Relaxed structures: Pm-3m MgAg(100) on Cmce Ta3I7(001)

10 cells of MgAg(100) on 1 of Ta3I7(001), with [013] along [1-10]; the film is strained by +3.0% and −0.7% in the plane and −1.3% along its normal. The learned potential PET-MAD placed the film on the substrate, for up to three pairs of terminations. DFT then relaxed up to 6 Å on each side of the interface, with the rest of the substrate held and the rest of the film rigid, and the same atoms of each slab alone.

The interface (40 Ag, 56 I, 40 Mg and 24 Ta atoms), relaxed in r2SCAN+rVV10:
160
Lattice="10.5116 0 0 0.3796 10.5048 0 0 0 53.76" pbc="T T F"
I 1.857 9.152 7.281
I 9.625 6.599 7.471
I 0.45 2.342 7.609
I 8.55 10.258 7.608
Ta 10.327 8.824 9.273
Ta 1.569 0.478 9.372
Ta 9.437 1.113 9.713
I 4.07 9.453 10.378
I 1.393 6.817 10.467
I 2.848 2.674 10.569
I 8.09 7.811 10.628
I 6.852 1.134 10.84
I 9.53 3.704 10.817
Ta 1.444 9.395 11.555
Ta 0.562 1.659 11.971
Ta 9.217 9.992 11.964
I 4.076 6.673 13.587
I 2.313 0.276 13.666
I 10.531 8.203 13.666
I 1.293 4.109 13.788
I 6.738 9.361 13.788
I 5.086 2.951 13.91
I 7.759 5.529 13.91
I 9.142 1.42 13.989
Ta 3.782 4.746 15.614
Ta 6.012 6.897 15.614
Ta 6.51 4.149 16.019
I 1.784 6.363 16.762
I 4.468 8.952 16.762
I 2.645 2.551 16.938
I 8.246 7.953 16.938
I 6.423 1.553 17.114
I 9.107 4.142 17.114
Ta 4.381 6.356 17.857
Ta 4.88 3.608 18.262
Ta 7.109 5.759 18.262
I 1.749 9.085 19.886
I 3.132 4.976 19.965
I 5.805 7.554 19.965
I 4.153 1.143 20.087
I 9.599 6.396 20.087
I 0.36 2.302 20.209
I 8.578 10.228 20.209
I 6.815 3.832 20.288
Ta 1.664 0.506 21.912
Ta 10.325 8.86 21.912
Ta 9.447 1.104 22.317
I 1.357 6.805 23.06
I 4.042 9.394 23.06
I 2.8 2.701 23.236
I 8.091 7.804 23.236
I 6.85 1.11 23.412
I 9.534 3.7 23.412
Ta 1.444 9.401 24.155
Ta 0.566 1.644 24.56
Ta 9.227 9.999 24.56
I 4.076 6.673 26.185
I 2.313 0.276 26.264
I 10.531 8.203 26.264
I 1.293 4.109 26.386
I 6.738 9.361 26.386
I 5.086 2.951 26.508
I 7.759 5.529 26.508
I 9.142 1.42 26.587
Ta 3.705 4.727 28.165
Ta 6.025 6.944 28.181
Ta 6.472 4.165 28.61
I 1.7 6.384 29.34
I 4.525 8.982 29.542
I 2.608 2.537 29.613
I 8.319 7.958 29.606
I 6.425 1.552 29.734
I 9.097 4.202 29.756
Ta 4.428 6.22 30.199
Ta 4.876 3.629 30.844
Ta 7.021 5.786 30.79
I 3.138 5.137 32.639
I 7.012 3.75 32.792
I 4.008 1.254 32.893
I 6.47 7.73 32.897
Mg 2.393 1.849 35.296
Mg 5.465 0.824 35.371
Mg 9.736 2.921 35.44
Mg 0.406 6.03 35.436
Mg 7.801 7.12 35.401
Mg 4.684 8.144 35.399
Mg 1.562 9.165 35.413
Mg 8.977 10.282 35.437
Mg 3.557 5.005 35.468
Mg 6.575 4.007 35.572
Ag 0.271 0.817 36.887
Ag 1.41 3.912 36.927
Ag 9.923 8.145 36.929
Ag 7.579 1.852 36.957
Ag 4.453 2.871 37.031
Ag 8.765 5.032 36.963
Ag 2.558 7.104 36.953
Ag 6.806 9.227 36.962
Ag 3.703 10.267 36.953
Ag 5.653 6.116 37.054
Mg 2.338 1.84 38.643
Mg 9.746 2.9 38.631
Mg 0.409 6.05 38.636
Mg 7.803 7.13 38.647
Mg 1.549 9.207 38.636
Mg 8.982 10.267 38.635
Mg 5.461 0.802 38.651
Mg 6.633 3.956 38.675
Mg 3.503 5.009 38.661
Mg 4.67 8.18 38.662
Ag 0.209 0.807 40.268
Ag 7.605 1.858 40.268
Ag 4.489 2.908 40.268
Ag 1.374 3.959 40.268
Ag 8.77 5.009 40.268
Ag 5.654 6.06 40.268
Ag 2.539 7.11 40.268
Ag 9.935 8.161 40.268
Ag 6.819 9.211 40.268
Ag 3.704 10.261 40.268
Mg 5.465 0.807 41.889
Mg 2.349 1.858 41.889
Mg 9.745 2.908 41.889
Mg 6.63 3.959 41.889
Mg 3.514 5.009 41.889
Mg 0.399 6.06 41.889
Mg 7.795 7.11 41.889
Mg 4.679 8.161 41.889
Mg 1.564 9.211 41.889
Mg 8.96 10.261 41.889
Ag 0.211 0.806 43.48
Ag 7.607 1.856 43.48
Ag 4.491 2.907 43.48
Ag 1.376 3.957 43.48
Ag 8.772 5.008 43.48
Ag 5.656 6.058 43.48
Ag 2.541 7.109 43.48
Ag 9.937 8.159 43.48
Ag 6.821 9.21 43.48
Ag 3.706 10.26 43.48
Mg 5.464 0.805 45.124
Mg 2.349 1.856 45.124
Mg 9.745 2.906 45.124
Mg 6.629 3.957 45.124
Mg 3.514 5.007 45.124
Mg 0.398 6.058 45.124
Mg 7.794 7.108 45.124
Mg 4.679 8.159 45.124
Mg 1.563 9.209 45.124
Mg 8.959 10.259 45.124
Ag 0.211 0.804 46.629
Ag 7.607 1.855 46.629
Ag 4.491 2.905 46.629
Ag 1.376 3.956 46.629
Ag 8.772 5.006 46.629
Ag 5.656 6.057 46.629
Ag 2.541 7.107 46.629
Ag 9.937 8.158 46.629
Ag 6.822 9.208 46.629
Ag 3.706 10.259 46.629

The slab of Cmce Ta3I7(001) alone (56 I and 24 Ta atoms), relaxed in r2SCAN+rVV10:
80
Lattice="10.5116 0 0 0.3796 10.5048 0 0 0 40.32" pbc="T T F"
I 1.857 9.152 7.353
I 9.625 6.599 7.544
I 0.45 2.342 7.681
I 8.55 10.258 7.681
Ta 10.327 8.824 9.345
Ta 1.569 0.478 9.444
Ta 9.437 1.113 9.786
I 1.393 6.817 10.539
I 4.07 9.453 10.45
I 2.848 2.674 10.642
I 8.09 7.811 10.7
I 6.852 1.134 10.912
I 9.53 3.704 10.889
Ta 1.444 9.395 11.627
Ta 0.562 1.659 12.043
Ta 9.217 9.992 12.036
I 2.313 0.276 13.739
I 4.076 6.673 13.66
I 10.531 8.203 13.739
I 1.293 4.109 13.861
I 6.738 9.361 13.861
I 5.086 2.951 13.982
I 7.759 5.529 13.982
I 9.142 1.42 14.061
Ta 3.782 4.746 15.686
Ta 6.012 6.897 15.686
Ta 6.51 4.149 16.091
I 1.784 6.363 16.834
I 4.468 8.952 16.834
I 2.645 2.551 17.01
I 8.246 7.953 17.01
I 6.423 1.553 17.186
I 9.107 4.142 17.186
Ta 4.381 6.356 17.929
Ta 4.88 3.608 18.334
Ta 7.109 5.759 18.334
I 3.132 4.976 20.037
I 5.805 7.554 20.037
I 1.749 9.085 19.958
I 4.153 1.143 20.159
I 9.599 6.396 20.159
I 0.36 2.302 20.281
I 8.578 10.228 20.281
I 6.815 3.832 20.36
Ta 1.664 0.506 21.985
Ta 10.325 8.86 21.985
Ta 9.447 1.104 22.39
I 1.357 6.805 23.133
I 4.042 9.394 23.133
I 2.8 2.701 23.309
I 8.091 7.804 23.309
I 6.85 1.11 23.485
I 9.534 3.7 23.485
Ta 1.444 9.401 24.228
Ta 0.566 1.644 24.633
Ta 9.227 9.999 24.633
I 2.313 0.276 26.336
I 4.076 6.673 26.257
I 10.531 8.203 26.336
I 1.293 4.109 26.458
I 6.738 9.361 26.458
I 5.086 2.951 26.58
I 7.759 5.529 26.58
I 9.142 1.42 26.659
Ta 3.793 4.755 28.299
Ta 5.999 6.885 28.298
Ta 6.536 4.114 28.658
I 1.765 6.391 29.404
I 4.474 8.975 29.426
I 2.656 2.582 29.621
I 8.278 7.938 29.678
I 6.452 1.569 29.799
I 9.123 4.201 29.85
Ta 4.33 6.409 30.546
Ta 4.89 3.622 30.948
Ta 6.996 5.744 30.855
I 3.108 5.013 32.647
I 5.871 7.614 32.625
I 4.192 1.39 32.765
I 6.919 3.939 32.951

The strained slab of Pm-3m MgAg(100) alone (40 Ag and 40 Mg atoms), relaxed in r2SCAN+rVV10:
80
Lattice="10.5116 0 0 0.3796 10.5048 0 0 0 25.6" pbc="T T F"
Mg 5.434 0.794 7.091
Mg 2.319 1.847 7.09
Mg 9.712 2.897 7.092
Mg 6.599 3.946 7.092
Mg 3.484 4.997 7.093
Mg 0.369 6.047 7.091
Mg 7.763 7.098 7.09
Mg 4.649 8.15 7.092
Mg 1.531 9.199 7.092
Mg 8.931 10.25 7.092
Ag 0.18 0.798 8.643
Ag 7.573 1.844 8.643
Ag 4.458 2.895 8.642
Ag 1.342 3.945 8.643
Ag 8.739 5 8.643
Ag 5.624 6.048 8.643
Ag 2.509 7.099 8.643
Ag 9.902 8.146 8.643
Ag 6.791 9.199 8.643
Ag 3.671 10.251 8.642
Mg 5.433 0.795 10.356
Mg 2.319 1.846 10.357
Mg 9.713 2.896 10.356
Mg 6.599 3.947 10.355
Mg 3.484 4.997 10.355
Mg 0.368 6.047 10.356
Mg 7.763 7.098 10.357
Mg 4.648 8.149 10.356
Mg 1.532 9.199 10.356
Mg 8.93 10.25 10.356
Ag 0.178 0.795 12.001
Ag 7.574 1.846 12.001
Ag 4.458 2.896 12.001
Ag 1.343 3.947 12.001
Ag 8.739 4.997 12.001
Ag 5.623 6.048 12.001
Ag 2.508 7.098 12.001
Ag 9.904 8.149 12.001
Ag 6.788 9.199 12.001
Ag 3.673 10.249 12.001
Mg 5.433 0.795 13.622
Mg 2.318 1.846 13.622
Mg 9.714 2.896 13.622
Mg 6.598 3.947 13.622
Mg 3.483 4.997 13.622
Mg 0.367 6.048 13.622
Mg 7.763 7.098 13.622
Mg 4.648 8.149 13.622
Mg 1.532 9.199 13.622
Mg 8.929 10.249 13.622
Ag 0.18 0.794 15.213
Ag 7.576 1.844 15.213
Ag 4.46 2.895 15.213
Ag 1.345 3.945 15.213
Ag 8.741 4.996 15.213
Ag 5.625 6.046 15.213
Ag 2.51 7.097 15.213
Ag 9.906 8.147 15.213
Ag 6.79 9.198 15.213
Ag 3.675 10.248 15.213
Mg 5.433 0.793 16.857
Mg 2.318 1.844 16.857
Mg 9.714 2.894 16.857
Mg 6.598 3.945 16.857
Mg 3.483 4.995 16.857
Mg 0.367 6.046 16.857
Mg 7.763 7.096 16.857
Mg 4.648 8.146 16.857
Mg 1.532 9.197 16.857
Mg 8.928 10.248 16.857
Ag 0.18 0.792 18.362
Ag 7.576 1.843 18.362
Ag 4.46 2.893 18.362
Ag 1.345 3.944 18.362
Ag 8.741 4.994 18.362
Ag 5.625 6.045 18.362
Ag 2.51 7.095 18.362
Ag 9.906 8.146 18.362
Ag 6.79 9.196 18.362
Ag 3.675 10.247 18.362

The interface (40 Ag, 56 I, 40 Mg and 24 Ta atoms), relaxed in r2SCAN+rVV10:
160
Lattice="10.5116 0 0 0.3796 10.5048 0 0 0 53.76" pbc="T T F"
I 1.857 9.152 7.457
I 9.625 6.599 7.647
I 0.45 2.342 7.785
I 8.55 10.258 7.784
Ta 10.327 8.824 9.449
Ta 1.569 0.478 9.548
Ta 9.437 1.113 9.889
I 1.393 6.817 10.642
I 4.07 9.453 10.554
I 2.848 2.674 10.745
I 8.09 7.811 10.804
I 6.852 1.134 11.016
I 9.53 3.704 10.993
Ta 1.444 9.395 11.731
Ta 0.562 1.659 12.147
Ta 9.217 9.992 12.14
I 2.313 0.276 13.842
I 4.076 6.673 13.763
I 10.531 8.203 13.842
I 1.293 4.109 13.964
I 6.738 9.361 13.964
I 5.086 2.951 14.086
I 7.759 5.529 14.086
I 9.142 1.42 14.165
Ta 3.782 4.746 15.789
Ta 6.012 6.897 15.789
Ta 6.51 4.149 16.194
I 1.784 6.363 16.937
I 4.468 8.952 16.937
I 2.645 2.551 17.113
I 8.246 7.953 17.113
I 6.423 1.553 17.289
I 9.107 4.142 17.289
Ta 4.381 6.356 18.032
Ta 4.88 3.608 18.437
Ta 7.109 5.759 18.437
I 3.132 4.976 20.141
I 5.805 7.554 20.141
I 1.749 9.085 20.062
I 4.153 1.143 20.263
I 9.599 6.396 20.263
I 0.36 2.302 20.385
I 8.578 10.228 20.385
I 6.815 3.832 20.464
Ta 1.664 0.506 22.088
Ta 10.325 8.86 22.088
Ta 9.447 1.104 22.493
I 1.357 6.805 23.236
I 4.042 9.394 23.236
I 2.8 2.701 23.412
I 8.091 7.804 23.412
I 6.85 1.11 23.588
I 9.534 3.7 23.588
Ta 1.444 9.401 24.331
Ta 0.566 1.644 24.736
Ta 9.227 9.999 24.736
I 2.313 0.276 26.439
I 4.076 6.673 26.361
I 10.531 8.203 26.439
I 1.293 4.109 26.561
I 6.738 9.361 26.561
I 5.086 2.951 26.683
I 7.759 5.529 26.683
I 9.142 1.42 26.762
Ta 3.73 4.731 28.361
Ta 6.016 6.94 28.365
Ta 6.482 4.178 28.79
I 1.725 6.363 29.546
I 4.468 8.986 29.578
I 2.647 2.519 29.783
I 8.294 7.986 29.807
I 6.473 1.57 29.904
I 9.125 4.221 29.954
Ta 4.413 6.273 30.461
Ta 4.9 3.627 31.023
Ta 7.031 5.784 30.969
I 3.122 4.978 32.815
I 5.956 7.67 32.816
I 4.271 1.205 33.042
I 7.005 3.848 33.02
Ag 6.32 0.857 35.147
Ag 1.815 2.96 35.141
Ag 7.663 8.412 35.142
Ag 10.625 9.355 35.144
Ag 3.072 10.23 35.109
Ag 9.381 1.907 35.159
Ag 8.567 5.414 35.197
Ag 0.89 6.316 35.157
Ag 4.104 7.243 35.218
Ag 5.09 4.266 35.309
Mg 4.031 1.953 36.624
Mg 7.304 3.076 36.687
Mg 10.415 4.096 36.712
Mg 2.961 5.147 36.743
Mg 6.365 6.307 36.731
Mg 5.369 9.354 36.657
Mg 0.842 0.915 36.758
Mg 9.52 7.343 36.827
Mg 2.115 8.291 36.761
Mg 8.617 10.433 36.771
Ag 6.078 0.971 38.321
Ag 5.17 4.105 38.272
Ag 4.245 7.263 38.342
Ag 3.335 10.428 38.348
Ag 9.315 2.029 38.424
Ag 1.986 3.027 38.366
Ag 8.369 5.154 38.374
Ag 1.024 6.199 38.435
Ag 7.404 8.346 38.4
Ag 10.626 9.383 38.457
Mg 0.855 0.964 40.018
Mg 4.046 2.014 40.018
Mg 7.238 3.065 40.018
Mg 10.429 4.115 40.018
Mg 3.109 5.165 40.018
Mg 6.301 6.216 40.018
Mg 9.492 7.266 40.018
Mg 2.172 8.317 40.018
Mg 5.363 9.367 40.018
Mg 8.555 10.418 40.018
Ag 6.111 0.964 41.639
Ag 9.302 2.014 41.639
Ag 1.982 3.065 41.639
Ag 5.174 4.115 41.639
Ag 8.365 5.165 41.639
Ag 1.045 6.216 41.639
Ag 4.236 7.266 41.639
Ag 7.428 8.317 41.639
Ag 10.619 9.367 41.639
Ag 3.299 10.418 41.639
Mg 0.855 0.964 43.212
Mg 4.047 2.015 43.212
Mg 7.238 3.065 43.212
Mg 10.43 4.116 43.212
Mg 3.109 5.166 43.212
Mg 6.301 6.217 43.212
Mg 9.492 7.267 43.212
Mg 2.172 8.318 43.212
Mg 5.364 9.368 43.212
Mg 8.555 10.418 43.212
Ag 6.11 0.965 44.861
Ag 9.302 2.015 44.861
Ag 1.982 3.066 44.861
Ag 5.173 4.116 44.861
Ag 8.364 5.167 44.861
Ag 1.044 6.217 44.861
Ag 4.236 7.268 44.861
Ag 7.427 8.318 44.861
Ag 10.619 9.369 44.861
Ag 3.298 10.419 44.861
Mg 0.853 0.965 46.38
Mg 4.045 2.016 46.38
Mg 7.236 3.066 46.38
Mg 10.428 4.117 46.38
Mg 3.108 5.167 46.38
Mg 6.299 6.218 46.38
Mg 9.491 7.268 46.38
Mg 2.17 8.319 46.38
Mg 5.362 9.369 46.38
Mg 8.553 10.419 46.38

The strained slab of Pm-3m MgAg(100) alone (40 Ag and 40 Mg atoms), relaxed in r2SCAN+rVV10:
80
Lattice="10.5116 0 0 0.3796 10.5048 0 0 0 25.6" pbc="T T F"
Ag 6.105 0.947 7.159
Ag 9.296 1.998 7.159
Ag 1.976 3.048 7.159
Ag 5.168 4.098 7.159
Ag 8.359 5.149 7.159
Ag 1.039 6.199 7.159
Ag 4.23 7.25 7.159
Ag 7.422 8.3 7.159
Ag 10.613 9.351 7.159
Ag 3.293 10.401 7.159
Mg 0.849 0.947 8.656
Mg 4.041 1.997 8.656
Mg 7.232 3.048 8.656
Mg 10.424 4.098 8.656
Mg 3.103 5.149 8.656
Mg 6.295 6.199 8.656
Mg 9.486 7.25 8.656
Mg 2.166 8.3 8.656
Mg 5.357 9.35 8.656
Mg 8.549 10.401 8.656
Ag 6.105 0.947 10.355
Ag 9.296 1.997 10.355
Ag 1.976 3.048 10.355
Ag 5.168 4.098 10.355
Ag 8.359 5.149 10.355
Ag 1.039 6.199 10.355
Ag 4.23 7.25 10.355
Ag 7.422 8.3 10.355
Ag 10.613 9.35 10.355
Ag 3.293 10.401 10.355
Mg 0.849 0.946 11.989
Mg 4.041 1.997 11.989
Mg 7.232 3.047 11.989
Mg 10.424 4.098 11.989
Mg 3.104 5.148 11.989
Mg 6.295 6.199 11.989
Mg 9.486 7.249 11.989
Mg 2.166 8.3 11.989
Mg 5.358 9.35 11.989
Mg 8.549 10.401 11.989
Ag 6.105 0.946 13.61
Ag 9.297 1.997 13.61
Ag 1.976 3.047 13.61
Ag 5.168 4.098 13.61
Ag 8.359 5.148 13.61
Ag 1.039 6.199 13.61
Ag 4.231 7.249 13.61
Ag 7.422 8.3 13.61
Ag 10.614 9.35 13.61
Ag 3.293 10.401 13.61
Mg 0.849 0.947 15.183
Mg 4.041 1.998 15.183
Mg 7.232 3.048 15.183
Mg 10.424 4.098 15.183
Mg 3.104 5.149 15.183
Mg 6.295 6.199 15.183
Mg 9.487 7.25 15.183
Mg 2.166 8.3 15.183
Mg 5.358 9.351 15.183
Mg 8.549 10.401 15.183
Ag 6.105 0.948 16.832
Ag 9.296 1.998 16.832
Ag 1.976 3.049 16.832
Ag 5.167 4.099 16.832
Ag 8.359 5.149 16.832
Ag 1.038 6.2 16.832
Ag 4.23 7.25 16.832
Ag 7.421 8.301 16.832
Ag 10.613 9.351 16.832
Ag 3.293 10.402 16.832
Mg 0.848 0.948 18.35
Mg 4.039 1.998 18.35
Mg 7.231 3.049 18.35
Mg 10.422 4.099 18.35
Mg 3.102 5.15 18.35
Mg 6.293 6.2 18.35
Mg 9.485 7.251 18.35
Mg 2.165 8.301 18.35
Mg 5.356 9.352 18.35
Mg 8.547 10.402 18.35
